Relaxed surfaces of Ti2O (P-3m1)

Miller indices refer to the conventional cell with roughly a = 3.0 Å, c = 4.8 Å. A slab's termination, or an adsorbate's site, needn't be the most stable one. Unless it was free, the lattice is the bulk crystal's, which may come from another functional.

A (01-11) slab (6 O and 12 Ti atoms), relaxed in r2SCAN:
18
Lattice="2.9517 0 0 -1.4758 5.4496 0 0 0 26.279" pbc="T T F"
O 1.476 5.35 7.346
Ti 0 3.902 7.441
Ti 1.476 1.361 7.718
Ti 1.476 5.136 9.596
O 1.476 1.202 9.773
Ti 0 2.747 9.905
Ti 1.476 0.859 11.865
O 0 2.401 12.01
Ti 1.476 3.943 12.156
Ti 0 2.052 14.123
O 1.476 3.594 14.269
Ti 0 5.136 14.414
Ti 1.476 3.249 16.374
O 0 4.793 16.506
Ti 0 0.86 16.683
Ti 0 4.634 18.561
Ti 1.476 2.093 18.838
O 0 0.645 18.933

A (01-11) slab with Ti4 beyond the crystal's formula (8 O and 20 Ti atoms), relaxed in r2SCAN:
28
Lattice="5.6459 0 0 1.5431 5.6981 0 0 0 24.0214" pbc="T T F"
O 5.608 0.004 7.351
Ti 4.516 1.819 7.39
Ti 5.291 4.686 7.449
Ti 1.793 1.046 7.71
Ti 2.548 3.893 7.704
Ti 5.333 0.086 9.581
Ti 6.115 2.932 9.599
O 1.548 1.102 9.777
O 2.318 3.968 9.778
Ti 3.416 2.14 9.891
Ti 4.184 4.977 9.919
Ti 1.209 1.204 11.874
Ti 1.98 4.051 11.872
O 3.086 2.222 12.011
O 3.858 5.071 12.011
Ti 4.193 0.394 12.15
Ti 4.964 3.241 12.148
Ti 2.756 2.305 14.13
Ti 3.532 5.166 14.103
O 3.855 0.477 14.243
O 4.624 3.343 14.244
Ti 5.704 1.512 14.423
Ti 6.486 4.358 14.44
Ti 3.625 0.552 16.317
Ti 4.379 3.399 16.311
Ti 1.657 2.626 16.632
Ti 2.424 5.457 16.572
O 6.211 4.44 16.67

A (01-11) slab with O2 beyond the crystal's formula (12 O and 20 Ti atoms), relaxed in r2SCAN:
32
Lattice="2.9517 0 0 0 10.8992 0 0 0 26.279" pbc="T T F"
Ti 0 3.882 7.422
O 1.476 5.026 7.476
O 0 0.157 7.578
Ti 1.476 1.31 7.764
Ti 1.476 5.156 9.534
Ti 0 10.451 9.533
O 0 6.637 9.689
O 1.476 1.161 9.778
Ti 0 2.75 9.917
Ti 1.476 8.07 10.008
Ti 1.476 0.855 11.842
Ti 0 6.29 11.828
O 0 2.392 12.009
O 1.476 7.848 12.03
Ti 1.476 3.946 12.163
Ti 0 9.412 12.19
Ti 0 2.049 14.116
Ti 1.476 7.482 14.089
O 0 9.046 14.249
O 1.476 3.603 14.27
Ti 0 5.14 14.437
Ti 1.476 10.604 14.451
Ti 0 8.825 16.271
Ti 1.476 3.245 16.362
O 0 4.834 16.501
O 1.476 10.257 16.59
Ti 0 0.839 16.745
Ti 1.476 6.444 16.746
Ti 0 4.685 18.515
O 1.476 5.838 18.701
O 0 0.969 18.803
Ti 1.476 2.113 18.857
